Relaxed structures from a DFT study of CHCH(CH)O adsorbed on Ir(211)

They can include metastable forms and reference structures, such as a clean host or a free molecule. Learned potentials proposed many of the starting structures, and made any amorphous part.

A slab (C3H3Ir72O), relaxed in rev-vdW-DF2 with the first 36 atoms held:
79
Lattice="10.5678 0 0 -2.1136 10.3543 0 0 0 25" pbc="T T F"
Ir 9.511 0.863 6
Ir 7.397 2.589 6
Ir 5.284 4.314 6
Ir 3.17 6.04 6
Ir 1.057 7.766 6
Ir -1.057 9.492 6
Ir 3.523 0 6.788
Ir 1.409 1.726 6.788
Ir -0.705 3.451 6.788
Ir 7.75 5.177 6.788
Ir 5.636 6.903 6.788
Ir 3.523 8.629 6.788
Ir 5.988 0.863 7.575
Ir 3.875 2.589 7.575
Ir 1.761 4.314 7.575
Ir -0.352 6.04 7.575
Ir 8.102 7.766 7.575
Ir 5.988 9.492 7.575
Ir 0 0 8.363
Ir 8.454 1.726 8.363
Ir 6.341 3.451 8.363
Ir 4.227 5.177 8.363
Ir 2.114 6.903 8.363
Ir 0 8.629 8.363
Ir 2.466 0.863 9.151
Ir 0.352 2.589 9.151
Ir 8.806 4.314 9.151
Ir 6.693 6.04 9.151
Ir 4.579 7.766 9.151
Ir 2.466 9.492 9.151
Ir 7.045 0 9.938
Ir 4.932 1.726 9.938
Ir 2.818 3.451 9.938
Ir 0.705 5.177 9.938
Ir -1.409 6.903 9.938
Ir 7.045 8.629 9.938
Ir 9.504 0.844 10.709
Ir 7.381 2.568 10.717
Ir 5.267 4.303 10.709
Ir 3.151 6.028 10.708
Ir 1.046 7.753 10.713
Ir -1.064 9.47 10.708
Ir 1.392 1.703 11.453
Ir 9.816 3.417 11.501
Ir 7.726 5.124 11.501
Ir 5.618 6.882 11.453
Ir 3.5 8.606 11.464
Ir 1.391 10.327 11.464
Ir 5.988 0.862 12.244
Ir 3.881 2.598 12.246
Ir 1.762 4.325 12.248
Ir 8.112 7.769 12.248
Ir 5.996 9.499 12.246
Ir -0.359 6.031 12.263
Ir 0.007 0.001 13.113
Ir 4.227 5.184 13.113
Ir 2.117 6.904 13.126
Ir 0.001 8.632 13.126
Ir 8.481 1.729 13.237
Ir 6.339 3.478 13.237
Ir 2.455 0.85 13.791
Ir 0.395 2.571 13.782
Ir 6.668 6.078 13.782
Ir 4.569 7.753 13.791
Ir 2.453 9.476 13.802
Ir 8.81 4.318 13.868
Ir 4.878 1.671 14.491
Ir 2.761 3.398 14.492
Ir 0.697 5.129 14.505
Ir 9.113 6.886 14.505
Ir 7.004 8.562 14.492
Ir 4.889 10.291 14.491
C 8.13 1.472 15.28
C 6.157 3.082 15.28
H 9.021 1.151 15.841
O 8.388 3.801 15.769
H 5.665 3.891 15.842
C 7.488 2.699 15.901
H 7.362 2.544 16.994

A slab (C3H3Ir72O), relaxed in rev-vdW-DF2 with the first 36 atoms held:
79
Lattice="10.5678 0 0 -2.1136 10.3543 0 0 0 25" pbc="T T F"
Ir 9.511 0.863 6
Ir 7.397 2.589 6
Ir 5.284 4.314 6
Ir 3.17 6.04 6
Ir 1.057 7.766 6
Ir -1.057 9.492 6
Ir 3.523 0 6.788
Ir 1.409 1.726 6.788
Ir -0.705 3.451 6.788
Ir 7.75 5.177 6.788
Ir 5.636 6.903 6.788
Ir 3.523 8.629 6.788
Ir 5.988 0.863 7.575
Ir 3.875 2.589 7.575
Ir 1.761 4.314 7.575
Ir -0.352 6.04 7.575
Ir 8.102 7.766 7.575
Ir 5.988 9.492 7.575
Ir 0 0 8.363
Ir 8.454 1.726 8.363
Ir 6.341 3.451 8.363
Ir 4.227 5.177 8.363
Ir 2.114 6.903 8.363
Ir 0 8.629 8.363
Ir 2.466 0.863 9.151
Ir 0.352 2.589 9.151
Ir 8.806 4.314 9.151
Ir 6.693 6.04 9.151
Ir 4.579 7.766 9.151
Ir 2.466 9.492 9.151
Ir 7.045 0 9.938
Ir 4.932 1.726 9.938
Ir 2.818 3.451 9.938
Ir 0.705 5.177 9.938
Ir -1.409 6.903 9.938
Ir 7.045 8.629 9.938
Ir 9.499 0.84 10.726
Ir 7.381 2.576 10.71
Ir 5.268 4.304 10.71
Ir 3.164 6.035 10.705
Ir 1.046 7.742 10.712
Ir -1.066 9.466 10.71
Ir 1.391 10.332 11.449
Ir 1.374 1.702 11.457
Ir 9.834 3.396 11.491
Ir 7.731 5.156 11.458
Ir 5.619 6.883 11.455
Ir 3.503 8.603 11.462
Ir 5.992 0.871 12.241
Ir 3.871 2.604 12.244
Ir 1.771 4.322 12.244
Ir 5.992 9.486 12.248
Ir -0.348 6.04 12.253
Ir 8.093 7.809 12.292
Ir 6.337 3.463 13.12
Ir 4.226 5.174 13.136
Ir 2.115 6.901 13.138
Ir -0.001 8.623 13.119
Ir -2.101 10.344 13.239
Ir 8.434 1.754 13.27
Ir 2.513 0.842 13.758
Ir 8.783 4.332 13.788
Ir 6.683 6.033 13.784
Ir 4.577 7.737 13.789
Ir 2.431 9.467 13.782
Ir 0.361 2.579 13.893
Ir 4.865 1.67 14.486
Ir 2.798 3.394 14.499
Ir 0.646 5.112 14.501
Ir 9.127 6.817 14.502
Ir 4.821 10.287 14.469
Ir 6.985 8.551 14.571
C 0.147 0.939 15.118
C 8.233 1.27 15.307
H 1.04 0.649 15.712
H 7.778 2.084 15.889
C 9.477 0.687 15.966
O 7.285 9.618 16.175
H 9.617 1.125 16.974

A slab (C3H3Ir72O), relaxed in rev-vdW-DF2 with the first 36 atoms held:
79
Lattice="10.5678 0 0 -2.1136 10.3543 0 0 0 25" pbc="T T F"
Ir 9.511 0.863 6
Ir 7.397 2.589 6
Ir 5.284 4.314 6
Ir 3.17 6.04 6
Ir 1.057 7.766 6
Ir -1.057 9.492 6
Ir 3.523 0 6.788
Ir 1.409 1.726 6.788
Ir -0.705 3.451 6.788
Ir 7.75 5.177 6.788
Ir 5.636 6.903 6.788
Ir 3.523 8.629 6.788
Ir 5.988 0.863 7.575
Ir 3.875 2.589 7.575
Ir 1.761 4.314 7.575
Ir -0.352 6.04 7.575
Ir 8.102 7.766 7.575
Ir 5.988 9.492 7.575
Ir 0 0 8.363
Ir 8.454 1.726 8.363
Ir 6.341 3.451 8.363
Ir 4.227 5.177 8.363
Ir 2.114 6.903 8.363
Ir 0 8.629 8.363
Ir 2.466 0.863 9.151
Ir 0.352 2.589 9.151
Ir 8.806 4.314 9.151
Ir 6.693 6.04 9.151
Ir 4.579 7.766 9.151
Ir 2.466 9.492 9.151
Ir 7.045 0 9.938
Ir 4.932 1.726 9.938
Ir 2.818 3.451 9.938
Ir 0.705 5.177 9.938
Ir -1.409 6.903 9.938
Ir 7.045 8.629 9.938
Ir 9.501 0.839 10.703
Ir 7.377 2.578 10.726
Ir 5.264 4.302 10.71
Ir 3.148 6.023 10.714
Ir 1.052 7.759 10.703
Ir -1.062 9.47 10.701
Ir 5.615 6.883 11.447
Ir 1.39 1.703 11.453
Ir 9.816 3.418 11.488
Ir 7.732 5.141 11.47
Ir 3.498 8.607 11.466
Ir 1.401 10.334 11.459
Ir 8.117 7.771 12.247
Ir 5.985 0.856 12.25
Ir 3.918 2.594 12.272
Ir 1.763 4.327 12.254
Ir -0.347 6.043 12.251
Ir 5.975 9.5 12.267
Ir 4.232 5.189 13.125
Ir 2.115 6.902 13.149
Ir -0.007 8.62 13.135
Ir -2.086 10.341 13.094
Ir 8.515 1.702 13.175
Ir 6.333 3.454 13.276
Ir 2.459 0.838 13.766
Ir 0.384 2.587 13.781
Ir 6.658 6.082 13.76
Ir 4.558 7.759 13.784
Ir 2.418 9.46 13.785
Ir 8.781 4.31 13.914
Ir 2.76 3.376 14.493
Ir 0.653 5.103 14.505
Ir 9.088 6.868 14.5
Ir 7.005 8.545 14.491
Ir 4.787 1.724 14.566
Ir 4.958 10.273 14.556
C 8.424 1.347 15.201
C 7.265 3.584 15.16
H 9.335 1.053 15.736
H 6.8 4.341 15.811
O 6.25 1.422 15.948
C 7.476 2.283 15.904
H 7.733 2.475 16.962
